Relaxed structures: Fd-3m Ge(110) on Pna21 CdP2(100)

4 cells of Ge(110) on 3 of CdP2(100), with [001] along [010]; the film is strained by −3.1% and −4.5% in the plane and +3.0% along its normal. The learned potential PET-MAD placed the film on the substrate, for up to three pairs of terminations. DFT then relaxed up to 6 Å on each side of the interface, with the rest of the substrate held and the rest of the film rigid, and the same atoms of each slab alone.

The interface (Cd24Ge88H8P48), relaxed in r2SCAN+rVV10:
168
Lattice="0 5.4024 0 -15.5102 0 0 0 0 56" pbc="T T F"
P -10.988 2.498 7.271
P -5.818 2.498 7.271
P -0.648 2.498 7.271
Cd -12.715 0.645 7.557
Cd -7.545 0.645 7.557
Cd -2.375 0.645 7.557
P -12.099 3.843 8.564
P -6.929 3.843 8.564
P -1.759 3.843 8.564
P -14.8 1.497 8.716
P -9.63 1.497 8.716
P -4.46 1.497 8.716
P -13.722 3.017 9.822
P -8.552 3.017 9.822
P -3.382 3.017 9.822
Cd -15.496 4.845 10.162
Cd -10.326 4.845 10.162
Cd -5.156 4.845 10.162
Cd -12.922 2.16 12.056
Cd -7.752 2.16 12.056
Cd -2.582 2.16 12.056
P -11.135 0.318 12.391
P -5.965 0.318 12.391
P -0.795 0.318 12.391
P -12.153 4.176 13.514
P -6.983 4.176 13.514
P -1.813 4.176 13.514
P -14.738 1.226 13.639
P -9.568 1.226 13.639
P -4.398 1.226 13.639
P -13.72 5.085 14.762
P -8.55 5.085 14.762
P -3.38 5.085 14.762
Cd -15.507 3.242 15.097
Cd -10.337 3.242 15.097
Cd -5.167 3.242 15.097
Cd -12.922 0.541 17.015
Cd -7.752 0.541 17.015
Cd -2.582 0.541 17.015
P -11.135 2.384 17.35
P -5.965 2.384 17.35
P -0.795 2.384 17.35
P -12.153 3.927 18.474
P -6.983 3.927 18.474
P -1.813 3.927 18.474
P -14.738 1.475 18.598
P -9.568 1.475 18.598
P -4.398 1.475 18.598
P -13.72 3.019 19.722
P -8.55 3.019 19.722
P -3.38 3.019 19.722
Cd -15.507 4.861 20.057
Cd -10.337 4.861 20.057
Cd -5.167 4.861 20.057
Cd -7.732 2.15 21.906
Cd -12.998 2.186 22.005
Cd -2.467 2.206 22.035
P -11.123 0.409 22.216
P -5.97 0.359 22.229
P -0.68 0.328 22.506
P -7.059 4.239 23.289
P -12.139 4.256 23.313
P -4.364 1.172 23.475
P -9.543 1.275 23.454
P -1.761 4.216 23.651
P -14.659 1.332 23.778
P -8.632 5.051 24.575
P -3.664 4.918 24.681
Cd -5.442 3.089 24.839
P -13.496 5.095 24.775
Cd -10.425 3.27 24.862
Cd -0.026 3.426 25.401
Ge -2.326 2.008 26.731
Ge -12.38 0.506 26.824
Ge -8.275 0.471 26.82
Ge -6.213 1.73 26.844
Ge -10.32 1.809 26.906
Ge -4.129 0.423 26.959
Ge -0.638 0.243 27.134
Ge -14.344 1.841 27.182
Ge -8.265 4.374 28.834
Ge -6.283 2.961 28.942
Ge -4.303 4.346 28.931
Ge -12.219 4.458 28.893
Ge -2.381 2.891 29.032
Ge -10.271 3.016 28.992
Ge -14.136 3.071 29.208
Ge -0.575 4.431 29.2
Ge -12.122 0.291 31.025
Ge -8.267 0.272 30.976
Ge -4.407 0.253 31.024
Ge -6.332 1.704 31.038
Ge -14.058 1.68 31.144
Ge -10.2 1.723 31.056
Ge -2.501 1.688 31.104
Ge -0.533 0.366 31.171
Ge -14.088 3 33.121
Ge -10.21 3 33.121
Ge -6.333 3 33.121
Ge -2.455 3 33.121
Ge -12.15 4.407 33.122
Ge -8.272 4.407 33.122
Ge -4.394 4.407 33.122
Ge -0.517 4.407 33.122
Ge -12.149 0.299 35.182
Ge -8.271 0.299 35.182
Ge -4.394 0.299 35.182
Ge -0.516 0.299 35.182
Ge -14.088 1.706 35.183
Ge -10.211 1.706 35.183
Ge -6.333 1.706 35.183
Ge -2.456 1.706 35.183
Ge -14.088 3 37.244
Ge -10.21 3 37.244
Ge -6.333 3 37.244
Ge -2.455 3 37.244
Ge -12.15 4.407 37.244
Ge -8.272 4.407 37.244
Ge -4.394 4.407 37.244
Ge -0.517 4.407 37.244
Ge -12.149 0.299 39.305
Ge -8.271 0.299 39.305
Ge -4.394 0.299 39.305
Ge -0.516 0.299 39.305
Ge -14.088 1.706 39.305
Ge -10.211 1.706 39.305
Ge -6.333 1.706 39.305
Ge -2.456 1.706 39.305
Ge -14.088 3 41.366
Ge -10.21 3 41.366
Ge -6.333 3 41.366
Ge -2.455 3 41.366
Ge -12.15 4.407 41.366
Ge -8.272 4.407 41.366
Ge -4.394 4.407 41.366
Ge -0.517 4.407 41.366
Ge -12.149 0.301 43.422
Ge -8.271 0.301 43.422
Ge -4.394 0.301 43.422
Ge -0.516 0.301 43.422
Ge -14.088 1.703 43.422
Ge -10.211 1.703 43.422
Ge -6.333 1.703 43.422
Ge -2.455 1.703 43.422
Ge -14.087 2.997 45.477
Ge -10.209 2.997 45.477
Ge -6.332 2.997 45.477
Ge -2.454 2.997 45.477
Ge -12.148 4.413 45.479
Ge -8.27 4.413 45.479
Ge -4.393 4.413 45.479
Ge -0.515 4.413 45.479
Ge -12.149 0.308 47.531
Ge -8.272 0.308 47.531
Ge -4.394 0.308 47.531
Ge -0.516 0.308 47.531
Ge -14.088 1.704 47.529
Ge -10.21 1.704 47.529
Ge -6.333 1.704 47.529
Ge -2.455 1.704 47.529
H -14.086 2.684 48.714
H -10.209 2.684 48.714
H -6.331 2.684 48.714
H -2.454 2.684 48.714
H -12.145 4.725 48.711
H -8.268 4.725 48.711
H -4.39 4.725 48.711
H -0.512 4.725 48.711

The strained slab of Fd-3m Ge(110) alone (Ge88H8), relaxed in r2SCAN+rVV10:
96
Lattice="0 5.4024 0 -15.5102 0 0 0 0 35.84" pbc="T T F"
Ge -14.079 2.057 6.838
Ge -10.201 2.057 6.838
Ge -6.324 2.057 6.838
Ge -2.446 2.057 6.838
Ge -12.141 0.829 7.672
Ge -8.263 0.829 7.672
Ge -4.386 0.829 7.672
Ge -0.508 0.829 7.672
Ge -14.07 2.995 9.207
Ge -10.193 2.995 9.207
Ge -6.315 2.995 9.207
Ge -2.438 2.995 9.207
Ge -12.132 4.453 9.313
Ge -8.255 4.453 9.313
Ge -4.377 4.453 9.313
Ge -0.499 4.453 9.313
Ge -14.069 1.752 11.328
Ge -10.191 1.752 11.328
Ge -6.314 1.752 11.328
Ge -2.436 1.752 11.328
Ge -12.13 0.337 11.38
Ge -8.252 0.337 11.38
Ge -4.375 0.337 11.38
Ge -0.497 0.337 11.38
Ge -14.066 3.027 13.412
Ge -10.188 3.027 13.412
Ge -6.311 3.027 13.412
Ge -2.433 3.027 13.412
Ge -12.128 4.434 13.413
Ge -8.25 4.434 13.413
Ge -4.373 4.434 13.413
Ge -0.495 4.434 13.413
Ge -12.127 0.326 15.474
Ge -8.25 0.326 15.474
Ge -4.372 0.326 15.474
Ge -0.494 0.326 15.474
Ge -14.067 1.732 15.474
Ge -10.189 1.732 15.474
Ge -6.311 1.732 15.474
Ge -2.434 1.732 15.474
Ge -14.066 3.027 17.535
Ge -10.188 3.027 17.535
Ge -6.311 3.027 17.535
Ge -2.433 3.027 17.535
Ge -12.128 4.434 17.535
Ge -8.25 4.434 17.535
Ge -4.373 4.434 17.535
Ge -0.495 4.434 17.535
Ge -12.127 0.326 19.596
Ge -8.25 0.326 19.596
Ge -4.372 0.326 19.596
Ge -0.494 0.326 19.596
Ge -14.067 1.732 19.596
Ge -10.189 1.732 19.596
Ge -6.311 1.732 19.596
Ge -2.434 1.732 19.596
Ge -14.066 3.027 21.657
Ge -10.188 3.027 21.657
Ge -6.311 3.027 21.657
Ge -2.433 3.027 21.657
Ge -12.128 4.434 21.658
Ge -8.25 4.434 21.658
Ge -4.373 4.434 21.658
Ge -0.495 4.434 21.658
Ge -12.127 0.328 23.713
Ge -8.25 0.328 23.713
Ge -4.372 0.328 23.713
Ge -0.494 0.328 23.713
Ge -14.066 1.73 23.713
Ge -10.189 1.73 23.713
Ge -6.311 1.73 23.713
Ge -2.434 1.73 23.713
Ge -14.065 3.024 25.768
Ge -10.188 3.024 25.768
Ge -6.31 3.024 25.768
Ge -2.433 3.024 25.768
Ge -12.126 4.44 25.77
Ge -8.248 4.44 25.77
Ge -4.371 4.44 25.77
Ge -0.493 4.44 25.77
Ge -12.127 0.335 27.822
Ge -8.25 0.335 27.822
Ge -4.372 0.335 27.822
Ge -0.495 0.335 27.822
Ge -14.066 1.731 27.821
Ge -10.189 1.731 27.821
Ge -6.311 1.731 27.821
Ge -2.433 1.731 27.821
H -14.065 2.711 29.005
H -10.187 2.711 29.005
H -6.31 2.711 29.005
H -2.432 2.711 29.005
H -12.123 4.752 29.002
H -8.246 4.752 29.002
H -4.368 4.752 29.002
H -0.491 4.752 29.002
